Relaxed structures: P-3m1 MgI2(0001) on C2/m As2Te3(001)

4 cells of MgI2(0001) on 2 of As2Te3(001), with [11-20] along [010]; the film is strained by +1.8% and −3.2% in the plane and +0.6% along its normal. The learned potential PET-MAD placed the film on the substrate, for up to three pairs of terminations. DFT then relaxed up to 6 Å on each side of the interface, with the rest of the substrate held and the rest of the film rigid, and the same atoms of each slab alone.

The interface (24 As, 24 I, 12 Mg and 36 Te atoms), relaxed in r2SCAN+rVV10:
96
Lattice="4.0217 0 0 0 14.6534 0 0 0 64" pbc="T T F"
As 2.025 6.978 7.681
As 0.015 14.304 7.681
Te 0.003 2.103 8.528
Te 2.014 9.429 8.528
Te 0.014 5.908 9.118
Te 2.025 13.234 9.118
As 2.007 1.299 10.497
As 4.018 8.626 10.497
Te 2.012 3.805 11.594
Te 0.001 11.132 11.594
Te 4.02 0.297 12.25
Te 2.009 7.623 12.25
As 0 2.824 13.346
As 2.011 10.151 13.346
Te 0 5.442 14.806
Te 2.011 12.769 14.806
Te 2.011 1.92 15.277
Te 0 9.246 15.277
As 2.011 4.353 16.304
As 0 11.679 16.304
As 0 0.545 17.558
As 2.011 7.871 17.558
Te 0 2.978 18.584
Te 2.011 10.305 18.584
Te 0 6.782 19.056
Te 2.011 14.108 19.056
As 2.011 2.074 20.515
As 0 9.4 20.515
Te 2.011 4.606 21.601
Te 0 11.932 21.601
Te 0 1.101 22.25
Te 2.011 8.428 22.25
As 0 3.634 23.336
As 2.011 10.96 23.336
Te 0 6.252 24.796
Te 2.011 13.579 24.796
Te 2.011 2.729 25.267
Te 0 10.056 25.267
As 2.011 5.162 26.293
As 0 12.489 26.293
As 0 1.354 27.547
As 2.011 8.681 27.547
Te 0 3.788 28.574
Te 2.011 11.114 28.574
Te 2.011 0.265 29.045
Te 0 7.591 29.045
As 2.011 2.883 30.505
As 0 10.21 30.505
Te 4.019 12.717 31.617
Te 2.013 5.378 31.667
Te 0 1.882 32.217
Te 2.011 9.212 32.232
As 2.009 11.699 33.342
As 0.002 4.34 33.381
Te 2.007 14.43 34.535
Te 0.003 7.041 34.719
Te 2.014 3.512 35.328
Te 4.018 10.953 35.309
As 4.018 13.444 36.048
As 2.014 5.964 36.174
I 2.045 0.917 39.199
I 0.028 4.61 39.196
I 2.042 8.319 39.254
I 0.037 11.901 39.361
Mg 2.04 3.367 40.867
Mg 0.031 7.049 40.898
Mg 0.035 14.372 40.928
Mg 2.046 10.698 41.038
I 0.03 2.166 42.565
I 2.041 5.801 42.563
I 2.046 13.175 42.649
I 0.035 9.44 42.672
I 2.044 0.881 46.164
I 0.033 4.544 46.164
I 2.044 8.208 46.164
I 0.033 11.871 46.164
Mg 2.044 3.323 47.84
Mg 0.033 6.986 47.84
Mg 2.044 10.65 47.84
Mg 0.033 14.313 47.84
I 0.033 2.102 49.516
I 2.044 5.765 49.516
I 0.033 9.429 49.516
I 2.044 13.092 49.516
I 2.036 0.836 53.037
I 0.025 4.499 53.037
I 2.036 8.163 53.037
I 0.025 11.826 53.037
Mg 2.037 3.277 54.708
Mg 0.026 6.941 54.708
Mg 2.037 10.604 54.708
Mg 0.026 14.267 54.708
I 0.028 2.055 56.371
I 2.039 5.719 56.371
I 0.028 9.382 56.371
I 2.039 13.045 56.371

The strained slab of P-3m1 MgI2(0001) alone (24 I and 12 Mg atoms), relaxed in r2SCAN+rVV10:
36
Lattice="4.0217 0 0 0 14.6534 0 0 0 30.24" pbc="T T F"
I 2.047 0.958 6.587
I 0.036 4.62 6.587
I 2.049 8.283 6.587
I 0.038 11.948 6.587
Mg 2.046 3.398 8.257
Mg 0.037 7.062 8.256
Mg 2.048 10.725 8.256
Mg 0.035 14.389 8.256
I 0.036 2.173 9.927
I 2.049 5.838 9.926
I 0.038 9.5 9.927
I 2.047 13.164 9.927
I 2.047 0.904 13.446
I 0.037 4.568 13.446
I 2.047 8.231 13.446
I 0.037 11.894 13.446
Mg 2.047 3.347 15.122
Mg 0.037 7.01 15.122
Mg 2.047 10.673 15.122
Mg 0.037 14.337 15.122
I 0.037 2.126 16.798
I 2.047 5.789 16.798
I 0.037 9.452 16.798
I 2.047 13.116 16.798
I 2.04 0.86 20.319
I 0.029 4.523 20.319
I 2.04 8.186 20.319
I 0.029 11.85 20.319
Mg 2.04 3.301 21.989
Mg 0.029 6.964 21.989
Mg 2.04 10.628 21.989
Mg 0.029 14.291 21.989
I 0.031 2.079 23.653
I 2.042 5.742 23.653
I 0.031 9.406 23.653
I 2.042 13.069 23.653
